Relaxed surfaces of W2SSe3BiBr2Cl (P-1)

Miller indices refer to the conventional cell with roughly a = 6.6 Å, b = 6.6 Å, c = 27.7 Å, alpha = 90.0°, beta = 90.0°, gamma = 120.0°. A slab's termination, or an adsorbate's site, needn't be the most stable one. Unless it was free, the lattice is the bulk crystal's, which may come from another functional.

A (001) slab (4 Bi, 8 Br, 4 Cl, 4 S, 12 Se and 8 W atoms), relaxed in r2SCAN:
40
Lattice="6.6448 0 0 -3.3189 5.7559 0 0 0 38.9727" pbc="T T F"
Se -0.813 2.388 7.369
Se 2.504 2.387 7.369
Se -2.474 5.271 7.369
S 0.848 5.267 7.493
W 2.543 0.45 9.021
W 5.792 0.451 9.021
W 4.168 3.35 9.023
W 0.846 3.39 9.021
S 0.85 5.266 10.547
Se -0.814 2.388 10.676
Se 2.503 2.386 10.676
Se -2.474 5.274 10.675
Br 3.616 3.841 14.296
Br 0.328 5.734 14.277
Cl 0.306 1.887 14.474
Bi 2.516 1.887 16.059
Bi -0.791 3.802 16.066
Cl 1.416 3.803 17.651
Br 4.752 1.841 17.822
Br -1.936 5.713 17.84
Br 2.579 5.632 21.132
Br -0.79 3.748 21.151
Cl 2.546 1.786 21.321
Bi 4.753 1.787 22.907
Bi 1.446 3.703 22.914
Cl 3.656 3.703 24.499
Br 0.347 1.749 24.677
Br 0.315 5.611 24.696
Se 6.436 0.316 28.298
Se 1.459 3.203 28.296
Se 4.776 3.201 28.296
S 3.112 0.323 28.426
W -0.206 2.24 29.95
W 3.116 2.2 29.951
W -1.83 5.139 29.952
W 1.419 5.14 29.951
S 3.114 0.323 31.48
Se 6.436 0.318 31.603
Se 1.458 3.202 31.603
Se 4.775 3.201 31.603

A (001) slab (4 Bi, 8 Br, 4 Cl, 4 S, 12 Se and 8 W atoms), relaxed in r2SCAN:
40
Lattice="6.6448 0 0 -3.3189 5.7559 0 0 0 39.1425" pbc="T T F"
Br -0.791 3.748 7.388
Br 2.579 5.633 7.37
Cl 2.546 1.787 7.558
Bi 4.753 1.787 9.145
Bi 1.446 3.702 9.15
Cl 3.655 3.702 10.737
Br 0.345 1.748 10.914
Br 0.313 5.611 10.933
Se 6.436 0.315 14.535
Se 1.46 3.202 14.534
Se 4.776 3.2 14.535
S 3.112 0.323 14.663
W -0.205 2.239 16.187
W 3.116 2.198 16.189
W -1.829 5.139 16.189
W 1.418 5.14 16.188
S 3.114 0.322 17.72
Se 6.435 0.317 17.841
Se 1.458 3.203 17.841
Se 4.776 3.2 17.84
Se -0.178 2.223 21.302
Se 3.14 2.22 21.301
Se -1.837 5.106 21.301
S 1.484 5.101 21.423
W 3.18 0.283 22.955
W 6.428 0.284 22.953
W 1.482 3.225 22.953
W 4.803 3.184 22.955
S 1.486 5.1 24.479
Se -0.178 2.223 24.608
Se 3.139 2.221 24.608
Se -1.838 5.108 24.607
Br 4.253 3.675 28.228
Br 0.966 5.568 28.21
Cl 0.944 1.721 28.406
Bi 3.153 1.721 29.992
Bi -0.154 3.636 29.998
Cl 2.052 3.636 31.584
Br 5.389 1.675 31.754
Br -1.3 5.546 31.772
